Relaxed structures from a DFT study of Mg on Al's site at the antiphase boundary on (110) in NiAl (Pm-3m)

They can include metastable forms and reference structures, such as a clean host or a free molecule. Learned potentials proposed many of the starting structures, and made any amorphous part.

A guest at one site (Al71MgNi72), relaxed in r2SCAN:
144
Lattice="0 8.1003 0 -8.5917 0 0 -1.4319 -2.842 24.3886" pbc="T T T"
Al -7.165 0.417 0.951
Al -4.3 0.417 0.952
Al -1.437 0.417 0.952
Ni -8.597 2.442 0.951
Ni -5.733 2.442 0.951
Ni -2.869 2.443 0.951
Al -7.164 4.468 0.951
Al -4.301 4.468 0.952
Al -1.437 4.468 0.952
Ni -8.596 6.492 0.957
Ni -5.733 6.492 0.956
Ni -2.869 6.493 0.957
Ni -8.595 0.414 2.974
Ni -5.734 0.414 2.975
Ni -2.869 0.413 2.976
Al -7.164 2.44 2.97
Al -4.301 2.44 2.971
Al -1.436 2.44 2.971
Ni -8.595 4.463 2.975
Ni -5.734 4.463 2.975
Ni -2.869 4.464 2.975
Al -7.165 6.49 2.978
Al -4.302 6.49 2.978
Al -1.435 6.491 2.978
Al -7.165 0.419 5.004
Al -4.302 0.42 5.001
Al -1.436 0.42 5.001
Ni -8.594 2.446 4.985
Ni -5.736 2.446 4.985
Ni -2.869 2.445 4.985
Al -7.165 4.472 5.004
Al -4.302 4.471 5
Al -1.436 4.471 5
Ni -8.594 6.496 5.001
Ni -5.735 6.497 5.001
Ni -2.869 6.495 4.996
Ni -8.597 0.428 7.037
Ni -5.734 0.428 7.037
Ni -2.87 0.426 7.032
Al -7.165 2.447 7.012
Al -4.295 2.448 7.002
Al -1.443 2.448 7.002
Ni -8.597 4.479 7.036
Ni -5.734 4.479 7.036
Ni -2.869 4.482 7.028
Al -7.165 6.498 7.03
Al -4.303 6.498 7.017
Al -1.435 6.498 7.017
Ni -8.626 2.426 8.992
Ni -5.705 2.426 8.992
Ni -2.87 2.424 9.034
Ni -8.609 6.472 9.049
Ni -5.722 6.472 9.049
Ni -2.87 6.477 9.035
Al -7.165 0.399 9.077
Al -4.3 0.401 9.06
Al -1.438 0.401 9.06
Al -7.165 4.449 9.071
Al -4.296 4.448 9.055
Al -1.442 4.449 9.055
Al -4.302 2.421 11.025
Al -1.438 2.422 11.025
Al -7.165 6.474 11.032
Al -4.28 6.471 11.039
Al -1.459 6.471 11.039
Ni -8.652 0.341 11.082
Ni -5.678 0.341 11.081
Ni -2.868 0.395 11.074
Mg -7.165 2.421 11.061
Ni -2.87 4.438 11.071
Ni -8.645 4.489 11.069
Ni -5.684 4.489 11.069
Ni -7.165 -0.353 13.187
Ni -4.284 -0.384 13.212
Ni -1.453 -0.384 13.213
Al -2.868 1.648 13.234
Ni -4.32 3.673 13.191
Ni -1.417 3.673 13.191
Al -8.593 5.707 13.237
Al -5.735 5.706 13.237
Al -2.868 5.678 13.242
Al -8.613 1.637 13.252
Al -5.715 1.636 13.252
Ni -7.165 3.705 13.275
Al -8.596 -0.378 15.209
Al -5.732 -0.378 15.209
Al -2.868 -0.383 15.218
Ni -7.164 1.65 15.23
Ni -4.293 1.644 15.23
Ni -1.443 1.644 15.23
Al -8.604 3.672 15.223
Al -5.725 3.672 15.223
Al -2.868 3.67 15.203
Ni -7.164 5.703 15.233
Ni -4.301 5.696 15.225
Ni -1.435 5.696 15.225
Ni -7.164 -0.41 17.231
Ni -4.299 -0.409 17.24
Ni -1.437 -0.409 17.24
Ni -7.164 3.64 17.244
Ni -4.297 3.642 17.238
Ni -1.439 3.642 17.238
Al -8.597 1.622 17.252
Al -5.731 1.622 17.252
Al -2.869 1.623 17.254
Al -8.597 5.673 17.253
Al -5.732 5.673 17.253
Al -2.868 5.672 17.25
Al -8.595 -0.4 19.266
Al -5.734 -0.4 19.265
Al -2.868 -0.4 19.267
Ni -7.164 1.625 19.274
Ni -4.3 1.625 19.278
Ni -1.437 1.625 19.277
Al -8.597 3.65 19.268
Al -5.731 3.65 19.268
Al -2.868 3.651 19.268
Ni -7.164 5.673 19.276
Ni -4.3 5.676 19.275
Ni -1.436 5.676 19.275
Al -8.597 -2.42 21.294
Al -5.732 -2.42 21.294
Al -2.869 -2.42 21.294
Ni -7.164 -0.393 21.291
Ni -4.301 -0.393 21.291
Ni -1.436 -0.393 21.292
Al -8.596 1.631 21.294
Al -5.733 1.63 21.294
Al -2.869 1.63 21.295
Ni -7.164 3.658 21.294
Ni -4.301 3.657 21.294
Ni -1.437 3.657 21.294
Ni -7.164 -2.422 23.315
Ni -4.301 -2.423 23.315
Ni -1.437 -2.422 23.315
Al -8.596 -0.397 23.315
Al -5.733 -0.397 23.316
Al -2.869 -0.397 23.315
Ni -7.164 1.628 23.315
Ni -4.3 1.627 23.315
Ni -1.437 1.627 23.316
Al -8.597 3.653 23.318
Al -5.733 3.653 23.318
Al -2.868 3.653 23.319

A guest at one site (Al71MgNi72), relaxed in r2SCAN:
144
Lattice="0 8.1003 0 -8.5917 0 0 -1.4319 -2.842 24.3886" pbc="T T T"
Al -7.165 0.418 0.946
Al -4.301 0.418 0.946
Al -1.436 0.418 0.946
Ni -8.595 2.443 0.951
Ni -5.734 2.442 0.951
Ni -2.869 2.444 0.952
Al -7.165 4.468 0.953
Al -4.302 4.468 0.953
Al -1.436 4.468 0.953
Ni -8.595 6.493 0.952
Ni -5.735 6.493 0.952
Ni -2.869 6.493 0.952
Ni -8.594 0.415 2.967
Ni -5.735 0.415 2.966
Ni -2.869 0.416 2.965
Al -7.165 2.443 2.976
Al -4.302 2.443 2.971
Al -1.436 2.443 2.971
Ni -8.594 4.466 2.981
Ni -5.735 4.466 2.981
Ni -2.869 4.466 2.977
Al -7.165 6.491 2.977
Al -4.302 6.492 2.972
Al -1.436 6.492 2.972
Al -7.165 0.424 4.999
Al -4.293 0.424 4.984
Al -1.445 0.423 4.985
Ni -8.6 2.451 4.994
Ni -5.731 2.451 4.994
Ni -2.869 2.453 4.989
Al -7.165 4.474 5.012
Al -4.304 4.474 5.002
Al -1.435 4.474 5.002
Ni -8.599 6.499 4.996
Ni -5.731 6.499 4.996
Ni -2.869 6.493 4.99
Ni -8.641 0.433 6.978
Ni -5.69 0.432 6.978
Ni -2.87 0.433 7.027
Al -7.165 2.447 7.024
Al -4.297 2.452 7.018
Al -1.442 2.452 7.018
Ni -8.605 4.483 7.042
Ni -5.727 4.482 7.043
Ni -2.87 4.485 7.027
Al -7.165 6.503 7.025
Al -4.298 6.503 7.019
Al -1.441 6.503 7.019
Ni -8.636 2.476 9.046
Ni -5.695 2.476 9.045
Ni -8.636 6.429 9.049
Ni -5.695 6.429 9.049
Mg -7.165 0.405 9.057
Al -4.303 0.402 9.065
Al -1.436 0.403 9.064
Ni -2.87 2.427 9.052
Al -7.165 4.452 9.068
Al -4.284 4.452 9.069
Al -1.455 4.452 9.069
Ni -2.869 6.478 9.051
Al -7.165 2.422 11.035
Al -4.302 2.425 11.043
Al -1.437 2.426 11.043
Al -7.165 6.48 11.032
Al -4.296 6.475 11.044
Al -1.443 6.476 11.045
Ni -8.64 0.39 11.13
Ni -5.69 0.389 11.13
Ni -2.869 0.395 11.081
Ni -8.602 4.446 11.077
Ni -5.728 4.446 11.076
Ni -2.869 4.443 11.088
Ni -7.164 -0.375 13.205
Ni -4.293 -0.384 13.218
Ni -1.444 -0.383 13.218
Al -8.598 1.645 13.246
Al -5.73 1.645 13.245
Al -2.868 1.64 13.24
Ni -7.164 3.676 13.198
Ni -4.301 3.673 13.205
Ni -1.437 3.673 13.205
Al -8.595 5.695 13.235
Al -5.733 5.695 13.235
Al -2.868 5.69 13.243
Al -8.595 -0.384 15.212
Al -5.733 -0.384 15.212
Al -2.868 -0.385 15.218
Ni -7.164 1.641 15.227
Ni -4.299 1.642 15.227
Ni -1.437 1.643 15.228
Al -8.595 3.667 15.209
Al -5.733 3.667 15.209
Al -2.868 3.666 15.211
Ni -7.164 5.691 15.224
Ni -4.302 5.69 15.226
Ni -1.434 5.691 15.226
Ni -7.163 -0.413 17.237
Ni -4.301 -0.413 17.238
Ni -1.435 -0.413 17.239
Ni -7.164 3.637 17.234
Ni -4.3 3.639 17.234
Ni -1.435 3.639 17.234
Al -8.595 5.669 17.249
Al -5.733 5.669 17.249
Al -2.868 5.669 17.249
Al -8.596 1.619 17.251
Al -5.732 1.619 17.251
Al -2.868 1.62 17.252
Al -8.596 -0.402 19.266
Al -5.732 -0.402 19.266
Al -2.868 -0.402 19.266
Ni -7.164 1.623 19.275
Ni -4.301 1.623 19.275
Ni -1.436 1.623 19.275
Al -8.596 3.648 19.264
Al -5.732 3.648 19.264
Al -2.868 3.648 19.263
Ni -7.164 5.673 19.272
Ni -4.301 5.673 19.272
Ni -1.436 5.673 19.272
Al -8.597 -2.421 21.29
Al -5.733 -2.421 21.29
Al -2.869 -2.421 21.29
Ni -7.164 -0.395 21.291
Ni -4.301 -0.395 21.292
Ni -1.437 -0.395 21.291
Al -8.597 1.629 21.293
Al -5.733 1.629 21.294
Al -2.869 1.629 21.294
Ni -7.164 3.657 21.29
Ni -4.3 3.655 21.29
Ni -1.437 3.656 21.29
Ni -7.165 -2.423 23.309
Ni -4.3 -2.423 23.309
Ni -1.437 -2.422 23.309
Al -8.596 -0.397 23.314
Al -5.733 -0.397 23.315
Al -2.869 -0.397 23.315
Ni -7.164 1.627 23.315
Ni -4.301 1.627 23.316
Ni -1.436 1.628 23.316
Al -8.597 3.652 23.314
Al -5.733 3.652 23.315
Al -2.868 3.652 23.315

A guest at one site (Al71MgNi72), relaxed in r2SCAN:
144
Lattice="0 8.1003 0 -8.5917 0 0 -1.4319 -2.842 24.3886" pbc="T T T"
Al -4.301 0.417 0.946
Al -1.437 0.417 0.946
Ni -8.594 2.442 0.944
Ni -5.736 2.443 0.944
Ni -2.869 2.443 0.94
Al -7.165 4.469 0.95
Al -4.301 4.469 0.946
Al -1.437 4.469 0.946
Al -7.165 0.416 0.951
Ni -8.595 6.493 0.957
Ni -5.735 6.493 0.957
Ni -2.869 6.493 0.954
Ni -8.599 0.415 2.974
Ni -5.731 0.415 2.975
Ni -2.869 0.411 2.971
Al -7.165 2.443 2.972
Al -4.293 2.443 2.955
Al -1.445 2.443 2.955
Ni -8.599 4.467 2.973
Ni -5.731 4.467 2.973
Ni -2.869 4.472 2.971
Al -7.165 6.493 2.983
Al -4.304 6.493 2.973
Al -1.434 6.493 2.973
Ni -8.64 2.45 4.939
Ni -5.69 2.45 4.939
Al -7.166 0.429 5.009
Al -4.298 0.426 5.003
Al -1.44 0.426 5.003
Ni -2.87 2.45 4.986
Al -7.165 4.472 5.008
Al -4.299 4.474 5.002
Al -1.44 4.474 5.003
Ni -8.603 6.502 5.001
Ni -5.728 6.502 5.001
Ni -2.869 6.499 4.986
Ni -8.641 0.385 7.043
Ni -5.691 0.385 7.042
Ni -2.87 0.436 7.04
Mg -7.165 2.454 7.021
Al -4.301 2.454 7.023
Al -1.437 2.455 7.023
Ni -8.64 4.536 7.04
Ni -5.692 4.535 7.04
Ni -2.87 4.487 7.039
Al -7.165 6.504 7.027
Al -4.283 6.505 7.026
Al -1.456 6.505 7.026
Al -7.165 0.412 9.065
Al -4.297 0.406 9.074
Al -1.442 0.407 9.074
Ni -8.64 2.428 9.099
Ni -5.691 2.428 9.099
Ni -2.87 2.432 9.06
Al -7.165 4.452 9.065
Al -4.299 4.455 9.071
Al -1.44 4.455 9.071
Ni -8.603 6.482 9.054
Ni -5.728 6.482 9.054
Ni -2.87 6.48 9.066
Al -7.165 2.43 11.039
Al -7.165 6.479 11.038
Al -4.305 6.479 11.047
Al -1.434 6.48 11.047
Ni -8.598 0.398 11.079
Ni -5.731 0.398 11.079
Ni -2.869 0.393 11.085
Al -4.293 2.429 11.058
Al -1.446 2.429 11.058
Ni -8.599 4.449 11.077
Ni -5.73 4.449 11.077
Ni -2.868 4.453 11.081
Ni -7.164 -0.379 13.202
Ni -4.303 -0.379 13.206
Ni -1.434 -0.379 13.206
Al -8.594 1.641 13.239
Al -5.733 1.641 13.239
Al -2.868 1.638 13.245
Ni -7.164 3.672 13.201
Ni -4.299 3.673 13.207
Ni -1.438 3.672 13.207
Al -8.595 5.69 13.236
Al -5.733 5.69 13.237
Al -2.868 5.693 13.239
Al -8.595 -0.387 15.209
Al -5.733 -0.387 15.209
Al -2.868 -0.387 15.21
Ni -7.164 1.638 15.224
Ni -4.301 1.638 15.225
Ni -1.435 1.638 15.225
Al -8.595 3.663 15.209
Al -5.733 3.663 15.209
Al -2.868 3.664 15.212
Ni -7.164 5.689 15.222
Ni -4.301 5.689 15.222
Ni -1.435 5.689 15.222
Ni -7.163 -0.416 17.234
Ni -4.3 -0.416 17.233
Ni -1.435 -0.416 17.233
Al -8.596 1.616 17.248
Al -5.732 1.616 17.248
Al -2.868 1.616 17.248
Ni -7.163 3.634 17.235
Ni -4.3 3.634 17.234
Ni -1.435 3.634 17.235
Al -8.596 5.665 17.247
Al -5.732 5.666 17.247
Al -2.868 5.666 17.247
Al -8.596 -0.404 19.261
Al -5.732 -0.404 19.261
Al -2.868 -0.404 19.261
Ni -7.164 1.621 19.272
Ni -4.3 1.621 19.273
Ni -1.436 1.621 19.272
Al -8.596 3.646 19.263
Al -5.732 3.646 19.264
Al -2.868 3.646 19.263
Ni -7.164 5.672 19.271
Ni -4.3 5.672 19.272
Ni -1.437 5.671 19.271
Al -8.597 -2.423 21.289
Al -5.733 -2.423 21.29
Al -2.868 -2.423 21.29
Ni -7.165 -0.395 21.285
Ni -4.301 -0.396 21.285
Ni -1.437 -0.395 21.285
Al -8.597 1.628 21.29
Al -5.733 1.628 21.29
Al -2.868 1.628 21.29
Ni -7.165 3.655 21.29
Ni -4.3 3.655 21.292
Ni -1.436 3.655 21.29
Ni -7.166 -2.424 23.311
Ni -4.3 -2.424 23.309
Ni -1.435 -2.423 23.311
Al -8.597 -0.398 23.309
Al -5.733 -0.399 23.309
Al -2.868 -0.398 23.309
Ni -7.166 1.626 23.311
Ni -4.3 1.626 23.31
Ni -1.436 1.627 23.311
Al -8.597 3.652 23.316
Al -5.734 3.652 23.316
Al -2.868 3.652 23.316

A guest at one site (Al71MgNi72), relaxed in r2SCAN:
144
Lattice="0 8.1003 0 -8.5917 0 0 -1.4319 -2.842 24.3886" pbc="T T T"
Al -4.298 0.418 0.948
Al -1.44 0.418 0.948
Ni -8.639 2.442 0.897
Ni -5.691 2.442 0.897
Ni -2.869 2.443 0.944
Al -4.298 4.467 0.948
Al -1.44 4.467 0.948
Ni -2.869 6.493 0.943
Al -7.165 0.421 0.955
Al -7.165 4.464 0.955
Ni -8.603 6.492 0.955
Ni -5.727 6.492 0.955
Ni -8.639 0.365 2.98
Ni -5.691 0.365 2.979
Ni -2.869 0.416 2.98
Mg -7.165 2.442 2.979
Al -4.302 2.442 2.978
Al -1.436 2.442 2.979
Ni -8.639 4.515 2.98
Ni -5.691 4.515 2.98
Ni -2.869 4.465 2.98
Al -7.165 6.492 2.979
Al -4.282 6.492 2.979
Al -1.455 6.492 2.979
Al -7.165 0.428 5.006
Al -4.299 0.425 5.014
Al -1.44 0.425 5.014
Ni -2.869 2.449 5.01
Al -7.165 4.471 5.006
Al -4.298 4.474 5.014
Al -1.441 4.474 5.014
Ni -8.603 6.499 5.001
Ni -5.727 6.499 5.001
Ni -2.869 6.5 5.013
Ni -8.638 2.451 5.058
Ni -5.691 2.451 5.058
Ni -8.599 0.434 7.044
Ni -5.732 0.434 7.043
Ni -2.87 0.43 7.047
Al -7.165 2.453 7.032
Al -4.293 2.453 7.047
Al -1.446 2.453 7.047
Ni -8.6 4.486 7.043
Ni -5.732 4.486 7.043
Ni -2.87 4.49 7.048
Al -7.165 6.504 7.022
Al -4.303 6.504 7.032
Al -1.435 6.504 7.032
Al -7.165 0.405 9.069
Al -4.302 0.405 9.073
Al -1.437 0.405 9.073
Ni -8.595 2.43 9.061
Ni -5.736 2.43 9.061
Ni -2.87 2.43 9.065
Al -7.165 4.456 9.069
Al -4.302 4.456 9.073
Al -1.437 4.456 9.073
Ni -8.596 6.48 9.051
Ni -5.735 6.481 9.052
Ni -2.87 6.481 9.055
Al -7.165 2.428 11.044
Al -4.303 2.428 11.044
Al -1.436 2.428 11.044
Al -7.165 6.478 11.039
Al -4.302 6.478 11.04
Al -1.437 6.478 11.04
Ni -8.595 0.397 11.077
Ni -5.735 0.397 11.077
Ni -2.869 0.397 11.077
Ni -8.595 4.447 11.077
Ni -5.734 4.447 11.077
Ni -2.869 4.446 11.078
Ni -7.164 -0.378 13.199
Ni -4.3 -0.377 13.198
Ni -1.437 -0.377 13.198
Al -8.596 1.641 13.236
Al -5.732 1.641 13.236
Al -2.868 1.642 13.236
Ni -7.164 3.672 13.201
Ni -4.301 3.673 13.201
Ni -1.437 3.673 13.201
Al -8.596 5.691 13.234
Al -5.732 5.692 13.234
Al -2.868 5.692 13.234
Al -8.596 -0.386 15.203
Al -5.732 -0.386 15.203
Al -2.868 -0.386 15.203
Ni -7.164 1.639 15.22
Ni -4.3 1.639 15.221
Ni -1.436 1.639 15.22
Al -8.596 3.664 15.206
Al -5.732 3.664 15.207
Al -2.868 3.664 15.206
Ni -7.164 5.691 15.219
Ni -4.3 5.69 15.219
Ni -1.436 5.69 15.219
Ni -7.164 -0.414 17.227
Ni -4.3 -0.414 17.226
Ni -1.436 -0.414 17.227
Al -8.596 1.617 17.243
Al -5.732 1.617 17.244
Al -2.868 1.617 17.244
Ni -7.164 3.636 17.232
Ni -4.3 3.636 17.233
Ni -1.435 3.636 17.232
Al -8.596 5.667 17.243
Al -5.732 5.667 17.244
Al -2.868 5.667 17.244
Al -8.596 -0.403 19.255
Al -5.733 -0.404 19.255
Al -2.868 -0.403 19.255
Ni -7.166 1.621 19.267
Ni -4.3 1.622 19.267
Ni -1.435 1.622 19.267
Al -8.596 3.647 19.262
Al -5.733 3.647 19.261
Al -2.867 3.647 19.261
Ni -7.166 5.672 19.267
Ni -4.3 5.672 19.266
Ni -1.435 5.672 19.267
Al -8.597 -2.423 21.289
Al -5.733 -2.423 21.285
Al -2.868 -2.423 21.284
Ni -7.167 -0.395 21.278
Ni -4.301 -0.395 21.276
Ni -1.434 -0.395 21.279
Al -8.597 1.629 21.289
Al -5.733 1.629 21.285
Al -2.868 1.629 21.285
Ni -7.167 3.655 21.291
Ni -4.301 3.655 21.288
Ni -1.435 3.655 21.291
Ni -7.163 -2.425 23.31
Ni -4.301 -2.429 23.306
Ni -1.439 -2.425 23.31
Al -8.597 -0.398 23.309
Al -5.725 -0.398 23.295
Al -2.877 -0.398 23.295
Ni -7.163 1.628 23.31
Ni -4.3 1.631 23.306
Ni -1.438 1.628 23.311
Al -8.597 3.652 23.32
Al -5.735 3.652 23.31
Al -2.867 3.652 23.311

A guest at one site (Al71MgNi72), relaxed in r2SCAN:
144
Lattice="0 8.1003 0 -8.5917 0 0 -1.4319 -2.842 24.3886" pbc="T T T"
Mg -7.165 0.418 0.953
Al -4.302 0.417 0.954
Al -1.436 0.418 0.954
Ni -2.869 2.443 0.957
Ni -8.64 2.494 0.956
Ni -5.69 2.493 0.955
Al -7.165 4.468 0.954
Al -4.282 4.468 0.954
Al -1.456 4.468 0.954
Ni -8.639 6.442 0.956
Ni -5.691 6.442 0.956
Ni -2.869 6.493 0.956
Ni -8.638 0.415 3.038
Ni -5.692 0.415 3.037
Ni -2.869 0.415 2.992
Al -7.164 2.438 2.977
Al -4.298 2.44 2.985
Al -1.44 2.44 2.985
Ni -8.603 4.465 2.981
Ni -5.727 4.465 2.981
Ni -2.869 4.465 2.994
Al -7.165 6.496 2.977
Al -4.298 6.493 2.984
Al -1.44 6.493 2.985
Al -7.165 0.423 5.015
Al -4.294 0.423 5.03
Al -1.445 0.423 5.03
Ni -8.599 2.449 5.004
Ni -5.731 2.449 5.004
Ni -2.869 2.453 5.008
Al -7.165 4.473 5.005
Al -4.303 4.473 5.015
Al -1.435 4.473 5.015
Ni -8.598 6.496 5.005
Ni -5.731 6.496 5.004
Ni -2.869 6.493 5.007
Al -7.165 2.454 7.029
Al -4.301 2.454 7.033
Al -1.437 2.454 7.033
Ni -8.596 4.485 7.037
Ni -5.735 4.485 7.038
Ni -2.87 4.485 7.041
Al -7.165 6.503 7.028
Al -4.301 6.503 7.032
Al -1.437 6.503 7.032
Ni -8.595 0.435 7.051
Ni -5.736 0.435 7.051
Ni -2.87 0.435 7.054
Al -7.165 0.406 9.073
Al -4.302 0.406 9.073
Al -1.437 0.406 9.073
Ni -8.596 2.431 9.056
Ni -5.735 2.431 9.056
Ni -2.87 2.431 9.057
Al -7.165 4.456 9.066
Al -4.302 4.456 9.067
Al -1.437 4.456 9.067
Ni -8.596 6.482 9.055
Ni -5.734 6.481 9.055
Ni -2.87 6.482 9.055
Al -7.165 2.429 11.041
Al -4.301 2.429 11.04
Al -1.437 2.429 11.04
Al -7.165 6.478 11.039
Al -4.301 6.479 11.039
Al -1.437 6.479 11.039
Ni -8.596 0.397 11.078
Ni -5.733 0.397 11.078
Ni -2.869 0.397 11.078
Ni -8.596 4.448 11.073
Ni -5.733 4.448 11.073
Ni -2.869 4.448 11.072
Ni -7.164 -0.378 13.199
Ni -4.301 -0.378 13.199
Ni -1.437 -0.378 13.199
Al -8.596 1.642 13.234
Al -5.732 1.641 13.234
Al -2.868 1.641 13.234
Ni -7.164 3.673 13.197
Ni -4.301 3.673 13.198
Ni -1.437 3.673 13.197
Al -8.596 5.691 13.231
Al -5.732 5.692 13.231
Al -2.868 5.692 13.231
Al -8.596 -0.385 15.203
Al -5.732 -0.386 15.204
Al -2.868 -0.386 15.204
Ni -7.164 1.64 15.22
Ni -4.3 1.639 15.221
Ni -1.436 1.639 15.22
Al -8.596 3.664 15.202
Al -5.732 3.664 15.203
Al -2.868 3.664 15.203
Ni -7.164 5.69 15.215
Ni -4.3 5.69 15.214
Ni -1.436 5.69 15.215
Ni -7.165 -0.415 17.228
Ni -4.3 -0.415 17.227
Ni -1.435 -0.415 17.228
Al -8.596 1.617 17.244
Al -5.733 1.617 17.244
Al -2.867 1.617 17.244
Ni -7.165 3.635 17.228
Ni -4.3 3.635 17.227
Ni -1.434 3.635 17.227
Al -8.596 5.667 17.238
Al -5.733 5.667 17.238
Al -2.868 5.667 17.238
Al -8.596 -0.403 19.259
Al -5.733 -0.403 19.255
Al -2.868 -0.403 19.255
Ni -7.166 1.622 19.272
Ni -4.301 1.622 19.269
Ni -1.434 1.622 19.272
Al -8.596 3.646 19.259
Al -5.733 3.646 19.255
Al -2.868 3.646 19.255
Ni -7.167 5.672 19.259
Ni -4.3 5.672 19.256
Ni -1.434 5.672 19.259
Al -8.597 -2.422 21.284
Al -5.725 -2.422 21.269
Al -2.877 -2.422 21.269
Ni -7.163 -0.394 21.285
Ni -4.3 -0.39 21.282
Ni -1.439 -0.394 21.286
Al -8.597 1.628 21.296
Al -5.735 1.628 21.286
Al -2.867 1.628 21.286
Ni -4.301 3.65 21.282
Ni -7.163 3.654 21.285
Ni -1.439 3.654 21.285
Ni -7.122 -2.423 23.256
Ni -4.301 -2.423 23.302
Ni -1.479 -2.423 23.256
Al -8.597 -0.402 23.318
Al -5.73 -0.399 23.311
Al -2.872 -0.399 23.311
Ni -7.158 1.627 23.315
Ni -4.301 1.627 23.3
Ni -1.443 1.627 23.315
Al -8.597 3.656 23.318
Al -5.73 3.653 23.311
Al -2.872 3.653 23.311
